Relaxed structures: P-3m1 Cs2PtC2(11-20) on Pnnm FeP2(010)

1 cell of Cs2PtC2(11-20) on 4 of FeP2(010), with [0001] along [001]; the film is strained by +4.3% and +0.7% in the plane and −1.8% along its normal. The learned potential PET-MAD placed the film on the substrate, for up to three pairs of terminations. DFT then relaxed up to 6 Å on each side of the interface, with the rest of the substrate held and the rest of the film rigid, and the same atoms of each slab alone.

The interface (16 C, 16 Cs, 32 Fe, 64 P and 8 Pt atoms), relaxed in r2SCAN+rVV10:
136
Lattice="5.4215 0 0 0 9.8365 0 0 0 57.6" pbc="T T F"
P 0.001 4.105 7.22
P 2.712 4.105 7.22
P 0.001 9.023 7.22
P 2.712 9.023 7.22
Fe 1.354 2.541 8.054
Fe 4.065 2.541 8.054
Fe 1.354 7.459 8.054
Fe 4.065 7.459 8.054
P 0.001 0.899 8.666
P 2.711 0.899 8.666
P 0.001 5.817 8.666
P 2.711 5.817 8.666
P 1.355 3.309 10.037
P 4.066 3.309 10.037
P 1.355 8.227 10.037
P 4.066 8.227 10.037
Fe 0.001 0.005 10.753
Fe 2.711 0.005 10.753
Fe 0.001 4.923 10.753
Fe 2.711 4.923 10.753
P 1.356 1.607 11.482
P 4.067 1.607 11.482
P 1.356 6.525 11.482
P 4.067 6.525 11.482
P 0 4.078 12.808
P 2.711 4.078 12.808
P 0 8.996 12.808
P 2.711 8.996 12.808
Fe 1.355 2.459 13.543
Fe 4.066 2.459 13.543
Fe 1.355 7.377 13.543
Fe 4.066 7.377 13.543
P 0 0.84 14.277
P 2.711 0.84 14.277
P 0 5.758 14.277
P 2.711 5.758 14.277
P 1.355 3.299 15.619
P 4.066 3.299 15.619
P 1.355 8.217 15.619
P 4.066 8.217 15.619
Fe 0 0 16.353
Fe 2.711 0 16.353
Fe 0 4.918 16.353
Fe 2.711 4.918 16.353
P 1.355 1.619 17.088
P 4.066 1.619 17.088
P 1.355 6.537 17.088
P 4.066 6.537 17.088
P 0 4.078 18.429
P 2.711 4.078 18.429
P 0 8.996 18.429
P 2.711 8.996 18.429
Fe 1.355 2.459 19.164
Fe 4.066 2.459 19.164
Fe 1.355 7.377 19.164
Fe 4.066 7.377 19.164
P 0 0.84 19.898
P 2.711 0.84 19.898
P 0 5.758 19.898
P 2.711 5.758 19.898
P 1.355 3.299 21.24
P 4.066 3.299 21.24
P 1.355 8.217 21.24
P 4.066 8.217 21.24
Fe 0 0 21.974
Fe 2.711 0 21.974
Fe 0 4.918 21.974
Fe 2.711 4.918 21.974
P 1.355 1.619 22.709
P 4.066 1.619 22.709
P 1.355 6.537 22.709
P 4.066 6.537 22.709
P 0.004 4.059 24.044
P 2.708 4.061 24.045
P 2.712 8.98 24.046
P 5.421 8.98 24.044
Fe 1.357 2.446 24.794
Fe 4.065 2.458 24.773
Fe 1.355 7.365 24.789
Fe 4.067 7.362 24.79
P 0.002 0.84 25.497
P 2.711 0.836 25.502
P 0.004 5.751 25.503
P 2.708 5.756 25.504
P 1.361 3.284 26.918
P 4.063 3.315 26.864
P 1.355 8.205 26.897
P 4.07 8.206 26.899
Fe 0 0.049 27.462
Fe 2.716 0.035 27.47
Fe 0.002 4.948 27.482
Fe 2.714 4.967 27.485
P 4.066 1.529 28.254
P 1.369 1.542 28.417
P 1.339 6.513 28.389
P 4.087 6.495 28.39
Pt 1.395 2.277 30.642
C 3.477 2.337 30.845
Cs 5.279 8.86 30.844
C 4.762 2.366 30.863
Cs 2.707 5.424 31.285
Cs 2.809 0.712 33.682
Cs 5.302 4.036 33.774
Pt 1.302 7.333 33.789
C 3.377 7.339 33.79
C 4.656 7.325 33.78
Pt 1.341 2.397 36.504
C 3.41 2.401 36.505
C 4.694 2.395 36.504
Cs 2.786 5.66 36.502
Cs 5.295 8.969 36.504
Cs 2.786 0.741 39.271
Cs 5.295 4.051 39.272
Pt 1.341 7.315 39.273
C 3.41 7.319 39.273
C 4.694 7.313 39.273
Pt 1.341 2.397 42.042
C 3.41 2.401 42.042
C 4.694 2.395 42.041
Cs 2.786 5.66 42.039
Cs 5.295 8.969 42.041
Cs 2.786 0.741 44.808
Cs 5.295 4.051 44.809
Pt 1.341 7.315 44.81
C 3.41 7.319 44.81
C 4.694 7.313 44.81
Cs 2.799 5.607 47.481
Cs 5.298 9.035 47.474
Pt 1.366 2.398 47.803
C 3.438 2.392 47.787
C 4.717 2.412 47.789
Pt 1.361 7.324 50.085
C 3.433 7.306 50.082
C 4.71 7.345 50.082
Cs 2.942 0.472 50.467
Cs 5.195 4.339 50.473

The strained slab of P-3m1 Cs2PtC2(11-20) alone (16 C, 16 Cs and 8 Pt atoms), relaxed in r2SCAN+rVV10:
40
Lattice="5.4215 0 0 0 9.8365 0 0 0 33.6" pbc="T T F"
Cs 2.948 5.366 7.043
Cs 5.221 9.227 7.047
Pt 1.377 2.379 7.348
C 3.449 2.355 7.33
C 4.727 2.403 7.329
Pt 1.377 7.293 9.7
C 3.448 7.287 9.704
C 4.729 7.298 9.703
Cs 2.803 0.694 9.96
Cs 5.335 4.056 9.964
Pt 1.352 2.368 12.644
C 3.421 2.372 12.644
C 4.705 2.366 12.643
Cs 2.797 5.631 12.642
Cs 5.307 8.94 12.643
Cs 2.797 0.712 15.41
Cs 5.307 4.022 15.411
Pt 1.352 7.286 15.412
C 3.421 7.29 15.412
C 4.705 7.284 15.412
Pt 1.352 2.368 18.181
C 3.421 2.372 18.181
C 4.705 2.366 18.18
Cs 2.797 5.631 18.179
Cs 5.307 8.94 18.18
Cs 2.797 0.712 20.947
Cs 5.307 4.022 20.948
Pt 1.352 7.286 20.949
C 3.421 7.29 20.95
C 4.705 7.284 20.949
Cs 2.81 5.578 23.62
Cs 5.309 9.006 23.613
Pt 1.377 2.369 23.942
C 3.449 2.363 23.926
C 4.728 2.383 23.928
Pt 1.372 7.295 26.224
C 3.445 7.277 26.221
C 4.721 7.316 26.221
Cs 2.953 0.443 26.606
Cs 5.206 4.31 26.612
